Relaxed crystal structures

LiGaAl (I4mm), relaxed in r2SCAN:
{"group": "I4mm", "cell": {"a": 2.798, "c": 12.532}, "sites": [["Li", "2a", 0, 0, 0], ["Al", "2a", 0, 0, 0.3279], ["Ga", "2a", 0, 0, 0.6652]]}

LiCdGa (Cmcm), relaxed in r2SCAN:
{"group": "Cmcm", "cell": {"a": 4.316, "b": 11.503, "c": 4.246}, "sites": [["Li", "4c", 0, 0.0757, 0.25], ["Ga", "4c", 0, 0.4267, 0.25], ["Cd", "4c", 0, 0.7626, 0.25]]}

LiMgGa (P-3m1), relaxed in r2SCAN:
{"group": "P-3m1", "cell": {"a": 4.633, "c": 5.728}, "sites": [["Li", "2c", 0, 0, 0.2348], ["Ga", "2d", "1/3", "2/3", 0.1214], ["Mg", "2d", "1/3", "2/3", 0.617]]}

LiZnGa (P-3m1), relaxed in r2SCAN:
{"group": "P-3m1", "cell": {"a": 4.316, "c": 5.842}, "sites": [["Li", "2c", 0, 0, 0.2596], ["Ga", "2d", "1/3", "2/3", 0.0129], ["Zn", "2d", "1/3", "2/3", 0.4973]]}

LiCdGa (P6/mmm), relaxed in r2SCAN:
{"group": "P6/mmm", "cell": {"a": 4.604, "c": 6.209}, "sites": [["Li", "2e", 0, 0, 0.2481], ["Cd", "2c", "1/3", "2/3", 0], ["Ga", "2d", "1/3", "2/3", 0.5]]}

LiMgGa (P3m1), relaxed in PBEsol:
{"group": "P3m1", "cell": {"a": 4.516, "c": 2.953}, "sites": [["Ga", "1a", 0, 0, 0], ["Li", "1b", "1/3", "2/3", 0.1666], ["Mg", "1c", "2/3", "1/3", 0.5851]]}

LiZnGa (P-6m2), relaxed in PBEsol:
{"group": "P-6m2", "cell": {"a": 4.321, "c": 2.83}, "sites": [["Li", "1a", 0, 0, 0], ["Zn", "1d", "1/3", "2/3", 0.5], ["Ga", "1f", "2/3", "1/3", 0.5]]}

LiGaAl (P-6m2), relaxed in PBEsol:
{"group": "P-6m2", "cell": {"a": 4.371, "c": 3.06}, "sites": [["Li", "1a", 0, 0, 0], ["Al", "1d", "1/3", "2/3", 0.5], ["Ga", "1f", "2/3", "1/3", 0.5]]}

LiCdGa (P63/mmc), relaxed in r2SCAN:
{"group": "P6_3/mmc", "cell": {"a": 4.624, "c": 6.038}, "sites": [["Li", "2a", 0, 0, 0], ["Cd", "2c", "1/3", "2/3", 0.25], ["Ga", "2d", "1/3", "2/3", 0.75]]}

LiMgGa (P-3m1), relaxed in r2SCAN:
{"group": "P-3m1", "cell": {"a": 4.6, "c": 11.492}, "sites": [["Li", "2c", 0, 0, 0.1195], ["Li", "2d", "1/3", "2/3", 0.8166], ["Mg", "2d", "1/3", "2/3", 0.2895], ["Mg", "2d", "1/3", "2/3", 0.561], ["Ga", "2d", "1/3", "2/3", 0.0455], ["Ga", "2c", 0, 0, 0.3683]]}
